Relaxed surfaces of Na9Ir8O24 (P-1)

Miller indices refer to the conventional cell with roughly a = 5.3 Å, b = 5.3 Å, c = 20.5 Å, alpha = 85.0°, beta = 92.5°, gamma = 120.0°. A slab's termination, or an adsorbate's site, needn't be the most stable one. Unless it was free, the lattice is the bulk crystal's, which may come from another functional.

A (001) slab (8 Ir, 9 Na and 24 O atoms), relaxed in RPBE with the first 20 atoms held:
41
Lattice="5.4386 0 0 2.7141 4.714 0 0 0 35.1537" pbc="T T F"
Na 3.609 0.017 6.458
O 1.438 0.008 7.194
O 4.681 1.904 7.194
O 1.979 2.856 7.194
Ir 6.325 1.588 8.254
Ir 3.605 3.161 8.29
O 0.295 0.036 9.348
O 2.527 1.851 9.348
O 5.278 2.879 9.348
Na 3.607 0.019 10.476
Na 6.328 1.592 11.455
O 4.18 1.564 12.557
O 7.373 3.469 12.556
O 4.703 4.459 12.556
Ir 3.606 3.163 13.6
Ir 3.611 0.021 13.671
O 3.042 1.621 14.716
O 5.224 3.442 14.716
O 2.555 4.425 14.717
Na 6.327 1.593 15.771
Na 3.606 3.165 16.819
O 1.958 0.34 17.878
O 4.705 1.294 17.884
O 6.873 3.148 17.877
Ir 3.604 0.023 18.931
Ir 6.327 1.598 18.967
O 5.295 0.219 20.057
O 2.583 1.369 20.051
O 5.669 3.176 20.052
Na 4.388 4.683 21.648
Na 4.494 1.611 21.653
Na 1.883 3.251 21.66
O 3.684 3.011 23.248
O 3.348 0.052 23.253
O 6.415 1.826 23.252
Ir 2.671 1.618 24.354
Ir 5.395 3.194 24.355
O 2.156 0.051 25.428
O 4.292 1.958 25.421
O 7.01 2.857 25.428
Na 5.393 0.052 26.065

A (001) slab with O added as an adsorbate (24 Ir, 27 Na and 73 O atoms), relaxed in RPBE with the first 63 atoms held:
124
Lattice="8.1527 4.714 0 -8.1632 4.714 0 0 0 35.1537" pbc="T T F"
Na -0.047 0.053 6.587
Na -2.771 4.767 6.587
Na 2.667 4.767 6.587
O -1.148 1.958 7.231
O -3.868 2.858 7.225
O 1.571 2.858 7.225
O -6.009 4.765 7.225
O -0.57 4.765 7.225
O 4.869 4.765 7.225
O -3.872 6.672 7.231
O 1.566 6.672 7.231
O -1.154 7.572 7.225
Ir -2.769 1.619 8.299
Ir 2.67 1.619 8.299
Ir -5.483 3.194 8.299
Ir -0.045 3.194 8.299
Ir 5.394 3.194 8.299
Ir -0.055 6.333 8.299
O 0.976 1.827 9.402
O -1.755 3.01 9.405
O 3.683 3.01 9.405
O -4.818 4.766 9.4
O 0.621 4.766 9.4
O 6.059 4.766 9.4
O -1.749 6.541 9.402
O 3.69 6.541 9.402
O 0.959 7.724 9.405
Na -0.942 1.61 11
Na -3.556 3.255 10.992
Na 1.883 3.255 10.992
Na -6.492 4.68 11.007
Na -1.054 4.68 11.007
Na 4.385 4.68 11.007
Na -3.667 6.324 11
Na 1.772 6.324 11
Na -0.842 7.969 10.992
O -0.145 0.221 12.596
O -5.204 3.176 12.602
O 0.235 3.176 12.602
O -2.869 4.935 12.596
O 2.569 4.935 12.596
O -5.582 6.079 12.6
O -0.143 6.079 12.6
O 5.295 6.079 12.6
O -2.49 7.89 12.602
Ir 0.889 1.598 13.686
Ir -4.56 4.737 13.722
Ir 0.879 4.737 13.722
Ir 6.318 4.737 13.722
Ir -1.835 6.312 13.686
Ir 3.604 6.312 13.686
O -0.731 1.29 14.769
O -4.008 3.148 14.777
O 1.431 3.148 14.777
O -6.202 5.058 14.776
O -0.764 5.058 14.776
O 4.675 5.058 14.776
O -3.455 6.004 14.769
O 1.983 6.004 14.769
O -1.294 7.862 14.777
Na -1.832 3.165 15.839
Na 3.607 3.165 15.839
Na 0.882 7.879 15.839
Na 0.886 1.599 16.875
Na -1.845 6.314 16.872
Na 3.598 6.311 16.872
O -2.41 1.629 17.941
O -5.653 3.442 17.937
O -0.219 3.441 17.94
O 5.221 3.444 17.941
O -2.884 4.44 17.947
O 2.55 4.435 17.934
O -5.132 6.34 17.94
O 0.299 6.341 17.935
O -0.173 9.155 17.937
Ir -4.558 4.741 18.984
Ir 0.878 4.74 18.977
Ir 6.318 4.743 18.981
Ir 0.873 7.884 19.047
Ir -1.839 3.169 19.056
Ir 3.598 3.17 19.053
O -1.251 1.571 20.098
O -3.511 3.471 20.098
O 1.92 3.467 20.089
O -6.187 4.471 20.088
O -0.738 4.462 20.102
O 4.691 4.478 20.089
O -3.988 6.284 20.097
O 1.443 6.283 20.083
O -0.796 8.19 20.092
Na 3.557 6.318 21.149
Na 0.913 1.575 21.205
Na -1.832 6.324 21.163
Na 0.839 4.696 22.189
Na -4.537 4.773 22.207
Na 6.32 4.795 22.163
O 2.508 7.542 23.113
O 2.485 1.967 23.234
O 3.048 4.78 23.216
O -0.225 6.63 23.216
O -2.898 7.621 23.223
O -7.9 4.835 23.348
O -2.357 4.806 23.257
O -2.853 1.884 23.371
O -0.179 2.914 23.602
Ir 3.622 3.222 24.31
Ir 3.563 6.346 24.309
Ir -1.837 6.379 24.348
Ir 0.903 7.88 24.258
Ir 0.977 1.57 24.492
Ir -1.929 3.255 24.466
O -3.734 3.09 25.297
O -6.43 4.624 25.283
O 1.869 6.519 25.284
O 4.096 4.793 25.416
O -0.701 7.603 25.399
O 2.086 2.852 25.498
O -1.379 4.837 25.509
O -3.422 6.765 25.456
O -0.235 1.411 26.031
O -1.496 2.107 26.007
Na 0.834 4.69 26.136
Na 6.152 4.487 26.319
Na -4.467 4.946 26.341

A (001) slab with O added as an adsorbate (24 Ir, 27 Na and 73 O atoms), relaxed in RPBE with the first 60 atoms held:
124
Lattice="8.1527 4.714 0 -8.1632 4.714 0 0 0 35.1537" pbc="T T F"
Na -4.554 4.731 6.458
Na 0.884 4.731 6.458
Na 6.323 4.731 6.458
O -0.758 1.904 7.194
O -3.46 2.856 7.194
O 1.979 2.856 7.194
O -6.725 4.722 7.194
O -1.287 4.722 7.194
O 4.152 4.722 7.194
O -3.482 6.618 7.194
O 1.956 6.618 7.194
O -0.746 7.57 7.194
Ir 0.886 1.588 8.254
Ir -1.834 3.161 8.29
Ir 3.605 3.161 8.29
Ir -1.839 6.302 8.254
Ir 3.6 6.302 8.254
Ir 0.88 7.875 8.29
O -2.912 1.851 9.348
O 2.527 1.851 9.348
O -0.161 2.879 9.348
O -7.868 4.75 9.348
O -2.429 4.75 9.348
O 3.009 4.75 9.348
O -0.198 6.565 9.348
O -2.885 7.593 9.348
O 2.553 7.593 9.348
Na -4.556 4.733 10.476
Na 0.882 4.733 10.476
Na 6.321 4.733 10.476
Na 0.89 1.592 11.455
Na -1.835 6.306 11.455
Na 3.604 6.306 11.455
O -1.259 1.564 12.557
O -3.504 3.469 12.556
O 1.935 3.469 12.556
O -6.174 4.459 12.556
O -0.735 4.459 12.556
O 4.703 4.459 12.556
O -3.984 6.278 12.557
O 1.455 6.278 12.557
O -0.79 8.183 12.556
Ir -1.833 3.163 13.6
Ir 3.606 3.163 13.6
Ir 0.881 7.877 13.6
Ir -4.552 4.735 13.671
Ir 0.886 4.735 13.671
Ir 6.325 4.735 13.671
O -2.397 1.621 14.716
O -5.653 3.442 14.716
O -0.214 3.442 14.716
O 5.224 3.442 14.716
O -2.883 4.425 14.717
O 2.555 4.425 14.717
O -5.121 6.335 14.716
O 0.317 6.335 14.716
O -0.169 9.139 14.717
Na 0.888 1.593 15.771
Na -1.836 6.307 15.771
Na 3.602 6.307 15.771
Na -1.835 3.162 16.826
Na 3.607 3.17 16.822
Na 0.881 7.877 16.826
O -0.727 1.294 17.882
O 1.444 3.145 17.889
O -4.009 3.15 17.876
O -6.209 5.052 17.885
O -0.768 5.051 17.872
O 4.672 5.06 17.873
O -3.469 6.01 17.888
O 1.982 6.005 17.879
O -1.295 7.865 17.865
Ir -4.566 4.735 18.935
Ir 0.88 4.737 18.928
Ir 6.319 4.739 18.925
Ir 0.89 1.595 18.974
Ir -1.84 6.316 18.956
Ir 3.601 6.313 18.966
O -0.139 6.098 20.029
O 5.299 6.083 20.046
O -2.494 7.892 20.04
O -0.141 0.215 20.053
O -5.21 3.177 20.054
O 0.232 3.174 20.053
O -2.871 4.931 20.054
O 2.565 4.941 20.056
O -5.588 6.064 20.075
Na -0.937 1.596 21.65
Na -3.539 3.239 21.63
Na -1.066 4.66 21.565
Na 4.375 4.685 21.641
Na -3.658 6.337 21.638
Na -0.808 7.957 21.624
Na 1.869 3.264 21.691
Na 1.771 6.343 21.666
Na -6.471 4.734 21.775
O 0.553 4.78 23.138
O -1.76 3.002 23.212
O 3.707 2.98 23.221
O 6.054 4.779 23.222
O -1.755 6.577 23.213
O 3.72 6.602 23.223
O 0.988 1.826 23.315
O 0.976 7.744 23.296
O -4.905 4.784 23.516
Ir -2.753 1.623 24.339
Ir 5.412 3.215 24.338
Ir -0.073 3.253 24.316
Ir -0.08 6.305 24.309
Ir 2.647 1.74 24.473
Ir 2.646 7.821 24.463
O 1.585 3.19 25.329
O -0.74 4.782 25.335
O 1.581 6.376 25.314
O -1.158 2.027 25.41
O -1.158 7.533 25.411
O -3.867 2.786 25.481
O 4.965 4.78 25.456
O -3.865 6.776 25.477
O -6.279 4.065 25.99
O -6.264 5.494 26.001
Na -2.878 4.78 26.06
Na 2.847 4.789 26.278
Na 7.751 4.782 26.252

A (001) slab with O2H added as an adsorbate (1 H, 24 Ir, 27 Na and 74 O atoms), relaxed in RPBE with the first 63 atoms held:
126
Lattice="8.1527 4.714 0 -8.1632 4.714 0 0 0 35.1537" pbc="T T F"
Na -0.047 0.053 6.587
Na -2.771 4.767 6.587
Na 2.667 4.767 6.587
O -1.148 1.958 7.231
O -3.868 2.858 7.225
O 1.571 2.858 7.225
O -6.009 4.765 7.225
O -0.57 4.765 7.225
O 4.869 4.765 7.225
O -3.872 6.672 7.231
O 1.566 6.672 7.231
O -1.154 7.572 7.225
Ir -2.769 1.619 8.299
Ir 2.67 1.619 8.299
Ir -5.483 3.194 8.299
Ir -0.045 3.194 8.299
Ir 5.394 3.194 8.299
Ir -0.055 6.333 8.299
O 0.976 1.827 9.402
O -1.755 3.01 9.405
O 3.683 3.01 9.405
O -4.818 4.766 9.4
O 0.621 4.766 9.4
O 6.059 4.766 9.4
O -1.749 6.541 9.402
O 3.69 6.541 9.402
O 0.959 7.724 9.405
Na -0.942 1.61 11
Na -3.556 3.255 10.992
Na 1.883 3.255 10.992
Na -6.492 4.68 11.007
Na -1.054 4.68 11.007
Na 4.385 4.68 11.007
Na -3.667 6.324 11
Na 1.772 6.324 11
Na -0.842 7.969 10.992
O -0.145 0.221 12.596
O -5.204 3.176 12.602
O 0.235 3.176 12.602
O -2.869 4.935 12.596
O 2.569 4.935 12.596
O -5.582 6.079 12.6
O -0.143 6.079 12.6
O 5.295 6.079 12.6
O -2.49 7.89 12.602
Ir 0.889 1.598 13.686
Ir -4.56 4.737 13.722
Ir 0.879 4.737 13.722
Ir 6.318 4.737 13.722
Ir -1.835 6.312 13.686
Ir 3.604 6.312 13.686
O -0.731 1.29 14.769
O -4.008 3.148 14.777
O 1.431 3.148 14.777
O -6.202 5.058 14.776
O -0.764 5.058 14.776
O 4.675 5.058 14.776
O -3.455 6.004 14.769
O 1.983 6.004 14.769
O -1.294 7.862 14.777
Na -1.832 3.165 15.839
Na 3.607 3.165 15.839
Na 0.882 7.879 15.839
Na 0.888 1.594 16.877
Na -1.836 6.307 16.877
Na 3.602 6.308 16.877
O -2.404 1.622 17.942
O -5.649 3.438 17.943
O -0.211 3.438 17.942
O 5.227 3.438 17.942
O -2.881 4.433 17.943
O 2.558 4.432 17.941
O -5.129 6.336 17.943
O 0.31 6.336 17.941
O -0.166 9.146 17.941
Ir -4.553 4.736 18.985
Ir 0.886 4.736 18.983
Ir 6.324 4.736 18.983
Ir -1.833 3.164 19.055
Ir 3.606 3.164 19.055
Ir 0.881 7.878 19.055
O -1.253 1.565 20.095
O -3.507 3.464 20.097
O 1.931 3.464 20.095
O -6.178 4.466 20.096
O -0.738 4.466 20.095
O 4.7 4.466 20.095
O -3.978 6.279 20.097
O 1.462 6.279 20.095
O -0.793 8.178 20.095
Na 0.889 1.594 21.195
Na -1.835 6.306 21.194
Na 3.602 6.308 21.192
Na -4.555 4.738 22.19
Na 0.883 4.739 22.177
Na 6.325 4.732 22.176
O -2.914 1.862 23.294
O 2.523 1.869 23.292
O -0.161 2.867 23.28
O -7.852 4.753 23.285
O -2.412 4.759 23.282
O 3.026 4.75 23.285
O -0.205 6.585 23.279
O -2.89 7.588 23.289
O 2.546 7.589 23.285
Ir -1.822 3.165 24.339
Ir 0.883 7.88 24.346
Ir 0.891 1.589 24.387
Ir 3.609 3.162 24.354
Ir -1.838 6.306 24.382
Ir 3.599 6.301 24.38
O -0.775 1.88 25.425
O -3.477 2.903 25.431
O 1.972 2.876 25.44
O -6.708 4.723 25.431
O -1.238 4.724 25.407
O 4.184 4.729 25.431
O -3.487 6.605 25.431
O 1.938 6.586 25.411
O -0.754 7.594 25.428
Na 0.889 4.733 26.359
Na 6.333 4.716 26.387
Na -4.604 4.808 26.561
H -3.22 2.585 27.036
O -3.16 2.507 28.045
O -3.901 3.596 28.48

A (001) slab with O2H added as an adsorbate (1 H, 24 Ir, 27 Na and 74 O atoms), relaxed in RPBE with the first 63 atoms held:
126
Lattice="8.1527 4.714 0 -8.1632 4.714 0 0 0 35.1537" pbc="T T F"
Na -0.047 0.053 6.587
Na -2.771 4.767 6.587
Na 2.667 4.767 6.587
O -1.148 1.958 7.231
O -3.868 2.858 7.225
O 1.571 2.858 7.225
O -6.009 4.765 7.225
O -0.57 4.765 7.225
O 4.869 4.765 7.225
O -3.872 6.672 7.231
O 1.566 6.672 7.231
O -1.154 7.572 7.225
Ir -2.769 1.619 8.299
Ir 2.67 1.619 8.299
Ir -5.483 3.194 8.299
Ir -0.045 3.194 8.299
Ir 5.394 3.194 8.299
Ir -0.055 6.333 8.299
O 0.976 1.827 9.402
O -1.755 3.01 9.405
O 3.683 3.01 9.405
O -4.818 4.766 9.4
O 0.621 4.766 9.4
O 6.059 4.766 9.4
O -1.749 6.541 9.402
O 3.69 6.541 9.402
O 0.959 7.724 9.405
Na -0.942 1.61 11
Na -3.556 3.255 10.992
Na 1.883 3.255 10.992
Na -6.492 4.68 11.007
Na -1.054 4.68 11.007
Na 4.385 4.68 11.007
Na -3.667 6.324 11
Na 1.772 6.324 11
Na -0.842 7.969 10.992
O -0.145 0.221 12.596
O -5.204 3.176 12.602
O 0.235 3.176 12.602
O -2.869 4.935 12.596
O 2.569 4.935 12.596
O -5.582 6.079 12.6
O -0.143 6.079 12.6
O 5.295 6.079 12.6
O -2.49 7.89 12.602
Ir 0.889 1.598 13.686
Ir -4.56 4.737 13.722
Ir 0.879 4.737 13.722
Ir 6.318 4.737 13.722
Ir -1.835 6.312 13.686
Ir 3.604 6.312 13.686
O -0.731 1.29 14.769
O -4.008 3.148 14.777
O 1.431 3.148 14.777
O -6.202 5.058 14.776
O -0.764 5.058 14.776
O 4.675 5.058 14.776
O -3.455 6.004 14.769
O 1.983 6.004 14.769
O -1.294 7.862 14.777
Na -1.832 3.165 15.839
Na 3.607 3.165 15.839
Na 0.882 7.879 15.839
Na 0.89 1.594 16.876
Na -1.836 6.307 16.878
Na 3.603 6.307 16.877
O -2.402 1.623 17.942
O -5.646 3.437 17.946
O -0.21 3.438 17.943
O 5.228 3.438 17.94
O -2.88 4.433 17.945
O 2.559 4.433 17.942
O -5.128 6.335 17.944
O 0.312 6.336 17.941
O -0.164 9.146 17.941
Ir -4.551 4.736 18.989
Ir 0.887 4.737 18.985
Ir 6.326 4.736 18.982
Ir -1.832 3.164 19.057
Ir 3.607 3.164 19.055
Ir 0.883 7.877 19.056
O -1.25 1.564 20.094
O -3.504 3.464 20.1
O 1.934 3.467 20.095
O -6.175 4.463 20.098
O -0.738 4.467 20.096
O 4.702 4.467 20.093
O -3.974 6.28 20.095
O 1.459 6.279 20.097
O -0.793 8.176 20.093
Na 0.899 1.594 21.177
Na -1.833 6.308 21.211
Na 3.597 6.304 21.199
Na -4.55 4.723 22.22
Na 0.879 4.736 22.204
Na 6.314 4.746 22.171
O 2.509 1.878 23.226
O -2.913 1.866 23.299
O -0.199 2.871 23.282
O -7.874 4.729 23.29
O -2.411 4.752 23.307
O 3.041 4.782 23.251
O -0.209 6.568 23.32
O -2.874 7.575 23.28
O 2.541 7.583 23.296
Ir 0.887 1.585 24.343
Ir 3.611 3.173 24.299
Ir -1.839 3.171 24.376
Ir -1.847 6.299 24.417
Ir 3.598 6.319 24.393
Ir 0.876 7.871 24.371
O 1.962 2.907 25.349
O -3.452 2.834 25.43
O -6.691 4.743 25.403
O -1.252 4.72 25.445
O 4.175 4.71 25.409
O -3.521 6.624 25.423
O 1.932 6.575 25.422
O -0.745 1.887 25.463
O -0.761 7.594 25.46
Na 6.297 4.721 26.31
Na 0.931 4.694 26.596
Na -5.433 6.088 27.055
H -0.054 2.08 27.306
O 0.484 1.863 28.107
O 1.361 3.004 28.242

A (001) slab with O2H added as an adsorbate (1 H, 24 Ir, 27 Na and 74 O atoms), relaxed in RPBE with the first 60 atoms held:
126
Lattice="8.1527 4.714 0 -8.1632 4.714 0 0 0 35.1537" pbc="T T F"
Na -4.554 4.731 6.458
Na 0.884 4.731 6.458
Na 6.323 4.731 6.458
O -0.758 1.904 7.194
O -3.46 2.856 7.194
O 1.979 2.856 7.194
O -6.725 4.722 7.194
O -1.287 4.722 7.194
O 4.152 4.722 7.194
O -3.482 6.618 7.194
O 1.956 6.618 7.194
O -0.746 7.57 7.194
Ir 0.886 1.588 8.254
Ir -1.834 3.161 8.29
Ir 3.605 3.161 8.29
Ir -1.839 6.302 8.254
Ir 3.6 6.302 8.254
Ir 0.88 7.875 8.29
O -2.912 1.851 9.348
O 2.527 1.851 9.348
O -0.161 2.879 9.348
O -7.868 4.75 9.348
O -2.429 4.75 9.348
O 3.009 4.75 9.348
O -0.198 6.565 9.348
O -2.885 7.593 9.348
O 2.553 7.593 9.348
Na -4.556 4.733 10.476
Na 0.882 4.733 10.476
Na 6.321 4.733 10.476
Na 0.89 1.592 11.455
Na -1.835 6.306 11.455
Na 3.604 6.306 11.455
O -1.259 1.564 12.557
O -3.504 3.469 12.556
O 1.935 3.469 12.556
O -6.174 4.459 12.556
O -0.735 4.459 12.556
O 4.703 4.459 12.556
O -3.984 6.278 12.557
O 1.455 6.278 12.557
O -0.79 8.183 12.556
Ir -1.833 3.163 13.6
Ir 3.606 3.163 13.6
Ir 0.881 7.877 13.6
Ir -4.552 4.735 13.671
Ir 0.886 4.735 13.671
Ir 6.325 4.735 13.671
O -2.397 1.621 14.716
O -5.653 3.442 14.716
O -0.214 3.442 14.716
O 5.224 3.442 14.716
O -2.883 4.425 14.717
O 2.555 4.425 14.717
O -5.121 6.335 14.716
O 0.317 6.335 14.716
O -0.169 9.139 14.717
Na 0.888 1.593 15.771
Na -1.836 6.307 15.771
Na 3.602 6.307 15.771
Na -1.835 3.164 16.826
Na 3.605 3.163 16.825
Na 0.88 7.876 16.824
O -0.735 1.292 17.883
O -4.008 3.144 17.874
O 1.435 3.146 17.878
O -6.209 5.051 17.877
O -0.767 5.052 17.874
O 4.669 5.051 17.878
O -3.46 6.004 17.881
O 1.979 6.004 17.884
O -1.292 7.861 17.875
Ir -4.562 4.733 18.927
Ir 0.877 4.735 18.93
Ir 6.315 4.735 18.928
Ir 0.886 1.596 18.966
Ir -1.837 6.309 18.963
Ir 3.6 6.31 18.966
O -5.208 3.173 20.049
O 0.227 3.174 20.049
O -2.867 4.923 20.048
O -5.583 6.077 20.049
O -0.144 6.08 20.047
O 5.295 6.081 20.049
O -2.494 7.887 20.047
O -0.147 0.219 20.054
O 2.565 4.935 20.059
Na -6.497 4.678 21.649
Na 4.383 4.688 21.649
Na -3.668 6.32 21.63
Na -0.826 7.962 21.644
Na -0.951 1.608 21.659
Na 1.877 3.249 21.661
Na -3.556 3.254 21.666
Na -1.059 4.684 21.651
Na 1.771 6.317 21.675
O 3.694 2.994 23.206
O -1.714 6.552 23.226
O 0.959 1.835 23.256
O -1.751 2.99 23.274
O -4.842 4.741 23.251
O 0.593 4.763 23.254
O 6.049 4.786 23.255
O 3.705 6.566 23.265
O 0.963 7.724 23.257
Ir 2.662 1.622 24.324
Ir 5.405 3.202 24.32
Ir -2.778 1.621 24.39
Ir -5.475 3.186 24.383
Ir -0.051 3.201 24.379
Ir -0.05 6.325 24.366
O -3.843 6.638 25.336
O -1.142 1.948 25.446
O -3.848 2.906 25.429
O 1.594 2.878 25.398
O 4.856 4.744 25.421
O -0.626 4.772 25.412
O 1.552 6.69 25.395
O -1.156 7.601 25.406
O -6.018 4.787 25.456
Na -0.067 0.048 26.18
Na -2.789 4.835 26.542
Na 3.379 3.34 27.048
H -5.553 5.278 27.332
O -5.451 5.861 28.124
O -4.022 6.062 28.203

A (001) slab (24 Ir, 27 Na and 72 O atoms), relaxed in RPBE with the first 63 atoms held:
123
Lattice="8.1527 4.714 0 -8.1632 4.714 0 0 0 35.1537" pbc="T T F"
Na -0.047 0.053 6.587
Na -2.771 4.767 6.587
Na 2.667 4.767 6.587
O -1.148 1.958 7.231
O -3.868 2.858 7.225
O 1.571 2.858 7.225
O -6.009 4.765 7.225
O -0.57 4.765 7.225
O 4.869 4.765 7.225
O -3.872 6.672 7.231
O 1.566 6.672 7.231
O -1.154 7.572 7.225
Ir -2.769 1.619 8.299
Ir 2.67 1.619 8.299
Ir -5.483 3.194 8.299
Ir -0.045 3.194 8.299
Ir 5.394 3.194 8.299
Ir -0.055 6.333 8.299
O 0.976 1.827 9.402
O -1.755 3.01 9.405
O 3.683 3.01 9.405
O -4.818 4.766 9.4
O 0.621 4.766 9.4
O 6.059 4.766 9.4
O -1.749 6.541 9.402
O 3.69 6.541 9.402
O 0.959 7.724 9.405
Na -0.942 1.61 11
Na -3.556 3.255 10.992
Na 1.883 3.255 10.992
Na -6.492 4.68 11.007
Na -1.054 4.68 11.007
Na 4.385 4.68 11.007
Na -3.667 6.324 11
Na 1.772 6.324 11
Na -0.842 7.969 10.992
O -0.145 0.221 12.596
O -5.204 3.176 12.602
O 0.235 3.176 12.602
O -2.869 4.935 12.596
O 2.569 4.935 12.596
O -5.582 6.079 12.6
O -0.143 6.079 12.6
O 5.295 6.079 12.6
O -2.49 7.89 12.602
Ir 0.889 1.598 13.686
Ir -4.56 4.737 13.722
Ir 0.879 4.737 13.722
Ir 6.318 4.737 13.722
Ir -1.835 6.312 13.686
Ir 3.604 6.312 13.686
O -0.731 1.29 14.769
O -4.008 3.148 14.777
O 1.431 3.148 14.777
O -6.202 5.058 14.776
O -0.764 5.058 14.776
O 4.675 5.058 14.776
O -3.455 6.004 14.769
O 1.983 6.004 14.769
O -1.294 7.862 14.777
Na -1.832 3.165 15.839
Na 3.607 3.165 15.839
Na 0.882 7.879 15.839
Na 0.889 1.592 16.878
Na -1.836 6.306 16.878
Na 3.603 6.306 16.878
O -2.403 1.62 17.945
O -5.649 3.436 17.945
O -0.21 3.436 17.945
O 5.228 3.436 17.945
O -2.88 4.43 17.944
O 2.559 4.43 17.945
O -5.127 6.334 17.945
O 0.311 6.334 17.945
O -0.166 9.144 17.945
Ir -4.552 4.735 18.986
Ir 0.887 4.735 18.986
Ir 6.326 4.735 18.986
Ir -1.832 3.162 19.058
Ir 3.607 3.162 19.058
Ir 0.882 7.876 19.058
O -1.251 1.563 20.099
O -3.506 3.462 20.099
O 1.932 3.462 20.099
O -6.176 4.465 20.099
O -0.738 4.465 20.099
O 4.701 4.465 20.099
O -3.975 6.277 20.099
O 1.464 6.277 20.099
O -0.792 8.176 20.099
Na 0.891 1.59 21.201
Na -1.834 6.305 21.201
Na 3.605 6.304 21.201
Na -4.552 4.73 22.159
Na 0.886 4.731 22.158
Na 6.325 4.731 22.159
O -2.907 1.846 23.304
O 2.532 1.846 23.304
O -0.155 2.88 23.306
O -7.866 4.747 23.303
O -2.427 4.747 23.304
O 3.009 4.747 23.306
O -0.192 6.559 23.305
O -2.88 7.592 23.304
O 2.558 7.591 23.303
Ir 0.89 1.585 24.397
Ir -1.83 3.158 24.362
Ir 3.609 3.158 24.362
Ir -1.835 6.3 24.397
Ir 3.604 6.3 24.397
Ir 0.884 7.872 24.361
O -0.753 1.903 25.458
O 1.986 2.849 25.46
O -3.456 2.854 25.455
O -6.723 4.719 25.457
O -1.285 4.719 25.459
O 4.154 4.719 25.459
O -3.477 6.617 25.458
O 1.962 6.618 25.459
O -0.74 7.566 25.458
Na -4.552 4.73 26.196
Na 0.889 4.727 26.185
Na 6.327 4.727 26.188
